Relaxed structures: Fm-3m Cu(100) on Pm-3m NbIr3(110)

10 cells of Cu(100) on 3 of NbIr3(110), with [01-3] along [1-10]; the film is strained by +3.3% and −2.6% in the plane and −0.2% along its normal. The learned potential PET-MAD placed the film on the substrate, for up to three pairs of terminations. DFT then relaxed up to 6 Å on each side of the interface, with the rest of the substrate held and the rest of the film rigid, and the same atoms of each slab alone.

The interface (Cu70Ir45Nb15), relaxed in r2SCAN+rVV10:
130
Lattice="0 5.4981 0 -11.6633 0 0 0 0 38.4" pbc="T T F"
Nb -11.662 2.751 6.887
Nb -7.774 2.751 6.887
Nb -3.886 2.751 6.887
Ir -7.775 5.492 6.9
Ir -3.887 5.492 6.9
Ir 0.001 5.492 6.9
Ir -9.72 1.382 8.049
Ir -5.832 1.382 8.049
Ir -1.944 1.382 8.049
Ir -9.72 4.11 8.048
Ir -5.832 4.11 8.048
Ir -1.944 4.11 8.048
Nb -7.776 0 9.502
Nb -3.888 0 9.502
Nb 0 0 9.502
Ir -7.777 2.746 9.481
Ir -3.889 2.746 9.481
Ir -0.001 2.746 9.481
Ir -9.719 1.375 10.873
Ir -5.831 1.375 10.873
Ir -1.944 1.375 10.873
Ir -9.719 4.119 10.876
Ir -5.831 4.119 10.876
Ir -1.943 4.119 10.876
Ir -7.776 0 12.251
Ir -3.888 0 12.251
Ir 0 0 12.251
Nb -7.776 2.749 12.251
Nb -3.888 2.749 12.251
Nb 0 2.749 12.251
Ir -9.719 1.375 13.626
Ir -5.832 1.375 13.626
Ir -1.944 1.375 13.626
Ir -9.719 4.124 13.626
Ir -5.832 4.124 13.626
Ir -1.944 4.124 13.626
Nb -11.659 0.003 15.027
Nb -3.898 0.001 15.048
Ir -7.772 2.748 15.002
Ir -3.894 2.749 14.994
Ir -11.659 2.751 14.982
Nb -7.768 5.494 15.052
Ir -9.708 1.377 16.333
Ir -1.945 1.376 16.315
Ir -9.713 4.119 16.339
Ir -5.837 4.119 16.348
Ir -1.944 4.126 16.339
Ir -5.839 1.38 16.363
Ir -3.875 0.023 17.717
Ir 0.001 0.012 17.676
Ir -7.784 5.469 17.746
Nb -0.012 2.739 17.813
Nb -7.777 2.723 17.892
Nb -3.863 2.798 17.89
Ir -9.745 1.224 19.011
Ir -1.93 1.452 19
Ir -9.823 4.047 19.046
Ir -5.822 4.164 19.037
Ir -1.857 4.23 19.039
Ir -5.804 1.354 19.057
Cu -7.75 1.05 20.747
Cu -3.876 1.762 20.749
Cu -0.559 2.933 20.785
Cu -3.491 4.135 20.848
Cu -8.182 4.13 20.877
Cu -11.024 5.301 20.904
Cu -9.885 2.261 21.132
Cu -6.113 2.883 21.119
Cu -1.735 0.526 21.178
Cu -5.521 5.402 21.161
Cu -9.269 0.319 22.66
Cu -11.638 1.404 22.736
Cu -2.342 2.474 22.65
Cu -3.537 0.267 22.779
Cu -8.094 2.512 22.8
Cu -10.481 3.696 22.83
Cu -1.092 4.552 22.808
Cu -5.813 1.404 22.948
Cu -4.654 3.581 22.893
Cu -6.98 4.699 22.894
Cu -1.726 0.83 24.502
Cu -9.887 1.944 24.523
Cu -2.861 4.122 24.548
Cu -7.594 0.85 24.587
Cu -4.011 1.933 24.578
Cu -6.408 3.049 24.627
Cu -0.552 3.005 24.574
Cu -8.749 4.162 24.563
Cu -5.209 5.238 24.62
Cu -11.061 5.274 24.57
Cu -9.305 0.292 26.341
Cu -3.474 0.292 26.341
Cu -11.638 1.392 26.341
Cu -5.806 1.392 26.341
Cu -8.139 2.491 26.341
Cu -2.307 2.491 26.341
Cu -10.471 3.591 26.341
Cu -4.64 3.591 26.341
Cu -6.973 4.691 26.341
Cu -1.141 4.691 26.341
Cu -7.555 0.843 28.091
Cu -1.723 0.843 28.091
Cu -9.888 1.942 28.091
Cu -4.056 1.942 28.091
Cu -6.389 3.042 28.091
Cu -0.557 3.042 28.091
Cu -8.721 4.141 28.091
Cu -2.89 4.141 28.091
Cu -11.054 5.241 28.091
Cu -5.222 5.241 28.091
Cu -9.308 0.291 29.865
Cu -3.476 0.291 29.865
Cu -11.641 1.391 29.865
Cu -5.809 1.391 29.865
Cu -8.142 2.49 29.865
Cu -2.31 2.49 29.865
Cu -10.474 3.59 29.865
Cu -4.643 3.59 29.865
Cu -6.975 4.689 29.865
Cu -1.144 4.689 29.865
Cu -7.558 0.84 31.578
Cu -1.726 0.84 31.578
Cu -9.891 1.94 31.578
Cu -4.059 1.94 31.578
Cu -6.392 3.039 31.578
Cu -0.56 3.039 31.578
Cu -8.724 4.139 31.578
Cu -2.893 4.139 31.578
Cu -11.057 5.238 31.578
Cu -5.225 5.238 31.578

The strained slab of Fm-3m Cu(100) alone (Cu70), relaxed in r2SCAN+rVV10:
70
Lattice="0 5.4981 0 -11.6633 0 0 0 0 24" pbc="T T F"
Cu -7.544 0.843 6.736
Cu -1.708 0.841 6.737
Cu -9.876 1.942 6.737
Cu -4.041 1.941 6.736
Cu -6.374 3.041 6.736
Cu -0.544 3.042 6.737
Cu -8.708 4.14 6.737
Cu -2.877 4.142 6.737
Cu -11.04 5.24 6.737
Cu -5.21 5.242 6.736
Cu -9.291 0.293 8.457
Cu -3.46 0.292 8.457
Cu -11.624 1.392 8.458
Cu -5.792 1.392 8.457
Cu -8.124 2.492 8.457
Cu -2.293 2.491 8.457
Cu -10.457 3.591 8.458
Cu -4.626 3.591 8.456
Cu -6.958 4.691 8.456
Cu -1.127 4.691 8.458
Cu -7.54 0.842 10.232
Cu -1.71 0.843 10.233
Cu -9.873 1.942 10.233
Cu -4.043 1.942 10.232
Cu -6.375 3.042 10.232
Cu -0.543 3.042 10.233
Cu -8.707 4.141 10.233
Cu -2.876 4.141 10.233
Cu -11.04 5.241 10.233
Cu -5.208 5.241 10.232
Cu -9.29 0.293 12.001
Cu -3.458 0.293 12.001
Cu -11.623 1.392 12.001
Cu -5.791 1.392 12.001
Cu -8.124 2.492 12.001
Cu -2.292 2.492 12.001
Cu -10.456 3.592 12.001
Cu -4.625 3.592 12.001
Cu -6.957 4.691 12.001
Cu -1.126 4.691 12.001
Cu -7.54 0.843 13.751
Cu -1.708 0.843 13.751
Cu -9.873 1.943 13.751
Cu -4.041 1.943 13.751
Cu -6.374 3.043 13.751
Cu -0.542 3.043 13.751
Cu -8.706 4.142 13.751
Cu -2.875 4.142 13.751
Cu -11.039 5.242 13.751
Cu -5.207 5.242 13.751
Cu -9.293 0.292 15.524
Cu -3.461 0.292 15.524
Cu -11.626 1.391 15.524
Cu -5.794 1.391 15.524
Cu -8.127 2.491 15.524
Cu -2.295 2.491 15.524
Cu -10.459 3.591 15.524
Cu -4.628 3.591 15.524
Cu -6.96 4.69 15.524
Cu -1.129 4.69 15.524
Cu -7.543 0.841 17.238
Cu -1.711 0.841 17.238
Cu -9.876 1.94 17.238
Cu -4.044 1.94 17.238
Cu -6.377 3.04 17.238
Cu -0.545 3.04 17.238
Cu -8.709 4.139 17.238
Cu -2.878 4.139 17.238
Cu -11.042 5.239 17.238
Cu -5.21 5.239 17.238

The interface (Cu70Ir45Nb15), relaxed in r2SCAN+rVV10:
130
Lattice="0 5.4981 0 -11.6633 0 0 0 0 38.4" pbc="T T F"
Ir -9.718 1.362 6.852
Ir -5.83 1.362 6.852
Ir -1.942 1.362 6.852
Ir -9.716 4.139 6.851
Ir -5.828 4.139 6.851
Ir -1.94 4.139 6.851
Nb -11.661 0.004 8.007
Nb -7.774 0.004 8.007
Nb -3.886 0.004 8.007
Ir -11.661 2.75 8.13
Ir -7.773 2.75 8.13
Ir -3.885 2.75 8.13
Ir -9.718 1.368 9.482
Ir -5.83 1.368 9.482
Ir -1.943 1.368 9.482
Ir -9.72 4.126 9.484
Ir -5.833 4.126 9.484
Ir -1.945 4.126 9.484
Nb -7.775 2.751 10.818
Nb -3.887 2.751 10.818
Nb 0.001 2.751 10.818
Ir -7.775 0.001 10.852
Ir -3.888 0.001 10.852
Ir 0 0.001 10.852
Ir -9.719 1.375 12.214
Ir -5.832 1.375 12.214
Ir -1.944 1.375 12.214
Ir -9.719 4.124 12.214
Ir -5.832 4.124 12.214
Ir -1.944 4.124 12.214
Nb -7.776 0 13.589
Nb -3.888 0 13.589
Nb 0 0 13.589
Ir -7.776 2.749 13.589
Ir -3.888 2.749 13.589
Ir 0 2.749 13.589
Ir -9.718 1.378 14.968
Ir -5.83 1.376 14.979
Ir -1.947 1.382 14.976
Ir -9.721 4.12 14.972
Ir -5.828 4.121 14.977
Ir -1.949 4.124 14.97
Ir -11.662 0.006 16.317
Ir -7.776 0.003 16.327
Nb -3.885 2.749 16.348
Nb -7.77 2.761 16.317
Nb -0.006 2.747 16.354
Ir -3.893 5.496 16.358
Ir -9.719 1.389 17.713
Ir -1.942 1.38 17.75
Ir -1.951 4.145 17.707
Ir -5.835 1.37 17.768
Ir -9.708 4.126 17.763
Ir -5.829 4.1 17.752
Nb -11.639 0.062 18.961
Ir -7.809 2.683 19.011
Ir -3.851 2.723 19.031
Ir -0.011 2.832 19.036
Nb -7.755 5.424 18.97
Nb -3.926 0.045 19.06
Cu -1.996 3.944 20.324
Cu -1.925 1.424 20.456
Cu -5.698 1.843 20.508
Cu -9.785 4.05 20.538
Cu -8.696 0.952 21.104
Cu -4.275 3.997 21.143
Cu -10.971 1.864 21.167
Cu -6.379 5.171 21.17
Cu -7.582 3.162 21.341
Cu -0.31 5.161 21.38
Cu -4.597 0.357 22.709
Cu -3.332 2.418 22.66
Cu -2.337 4.715 22.687
Cu -1.111 1.397 22.836
Cu -10.334 0.273 22.926
Cu -6.902 1.397 22.85
Cu -9.3 2.544 22.905
Cu -11.563 3.505 22.907
Cu -5.742 3.544 22.917
Cu -8.137 4.771 22.919
Cu -3.984 4.144 24.546
Cu -2.85 0.835 24.562
Cu -11.022 1.915 24.645
Cu -5.118 1.928 24.597
Cu -1.715 3.049 24.57
Cu -7.493 3.053 24.614
Cu -0.542 5.222 24.573
Cu -6.309 5.254 24.606
Cu -8.651 0.874 24.654
Cu -9.848 4.141 24.666
Cu -10.418 0.293 26.378
Cu -4.587 0.293 26.378
Cu -6.919 1.393 26.378
Cu -1.088 1.393 26.378
Cu -9.252 2.492 26.378
Cu -3.42 2.492 26.378
Cu -11.585 3.592 26.378
Cu -5.753 3.592 26.378
Cu -8.086 4.692 26.378
Cu -2.254 4.692 26.378
Cu -8.668 0.844 28.127
Cu -2.836 0.844 28.127
Cu -11.001 1.943 28.127
Cu -5.169 1.943 28.127
Cu -7.502 3.043 28.127
Cu -1.67 3.043 28.127
Cu -9.834 4.143 28.127
Cu -4.003 4.143 28.127
Cu -6.335 5.242 28.127
Cu -0.504 5.242 28.127
Cu -10.421 0.292 29.901
Cu -4.589 0.292 29.901
Cu -6.922 1.392 29.901
Cu -1.09 1.392 29.901
Cu -9.255 2.491 29.901
Cu -3.423 2.491 29.901
Cu -11.587 3.591 29.901
Cu -5.756 3.591 29.901
Cu -8.088 4.69 29.901
Cu -2.257 4.69 29.901
Cu -8.671 0.841 31.614
Cu -2.84 0.841 31.614
Cu -11.004 1.941 31.614
Cu -5.172 1.941 31.614
Cu -7.505 3.04 31.614
Cu -1.673 3.04 31.614
Cu -9.837 4.14 31.614
Cu -4.006 4.14 31.614
Cu -6.338 5.239 31.614
Cu -0.507 5.239 31.614
